Relaxed surfaces of SiAs8Zr9 (R-3)

Miller indices refer to the conventional cell with roughly a = 6.7 Å, c = 28.3 Å. A slab's termination, or an adsorbate's site, needn't be the most stable one. Unless it was free, the lattice is the bulk crystal's, which may come from another functional.

A (11-26) slab (32 As, 4 Si and 36 Zr atoms), relaxed in r2SCAN:
72
Lattice="11.5696 0 0 3.8565 11.578 0 0 0 23.3764" pbc="T T F"
As 1.927 1.938 7.439
As 9.637 1.937 7.433
As 5.784 5.791 7.438
As 13.494 5.794 7.447
As 5.788 9.648 7.443
As 13.495 9.643 7.439
Si 5.785 1.928 7.482
As 9.638 5.796 7.46
As 9.637 9.647 7.485
Zr 3.898 0.039 7.811
Zr 11.567 0.002 7.83
Zr 7.672 0.051 7.813
Zr 3.901 3.817 7.815
Zr 7.669 3.825 7.811
Zr 11.56 3.872 7.81
Zr 3.865 7.698 7.826
Zr 7.703 7.71 7.825
Zr 11.567 7.745 7.829
Zr 1.832 1.879 10.321
Zr 9.734 1.863 10.311
Zr 5.78 1.968 10.302
Zr 1.954 5.762 10.323
Zr 5.762 5.763 10.344
Zr 5.697 9.729 10.314
Zr 13.58 9.726 10.314
Si 0.002 0.004 10.362
As 3.861 0.007 10.372
As 7.703 0.005 10.375
As 3.822 3.822 10.373
As 7.747 3.837 10.369
As 11.563 3.878 10.362
Zr 9.633 5.782 10.355
As 3.857 7.713 10.383
As 7.677 7.739 10.371
As 11.602 7.737 10.377
Zr 9.642 9.636 10.421
Zr 11.569 0.015 12.955
As 1.964 1.913 13.006
As 5.784 1.938 12.994
As 9.609 1.914 13
Zr 3.879 3.888 13.033
Zr 11.578 3.87 13.021
As 5.819 5.829 13.003
As 9.648 5.773 13.014
As 13.464 5.814 13.007
As 5.78 9.644 13.004
Si 9.64 9.647 13.014
As 13.508 9.646 13.001
Zr 7.687 3.889 13.053
Zr 3.861 7.683 13.074
Zr 7.809 7.772 13.055
Zr 11.477 7.788 13.065
Zr 7.801 11.5 13.062
Zr 11.487 11.503 13.063
Zr 9.644 1.906 15.548
Zr 9.644 9.649 15.547
Zr 1.939 1.941 15.552
Zr 5.776 1.953 15.55
Zr 1.972 5.826 15.565
Zr 5.74 5.834 15.562
Zr 9.651 5.779 15.566
Zr 5.744 9.612 15.565
Zr 13.539 9.6 15.563
As 0.005 0.005 15.891
As 3.853 0.003 15.933
As 7.715 0.008 15.938
As 3.857 3.86 15.938
As 7.717 3.857 15.93
As 11.573 3.855 15.916
Si 3.857 7.723 15.895
As 7.714 7.714 15.937
As 11.574 7.714 15.944
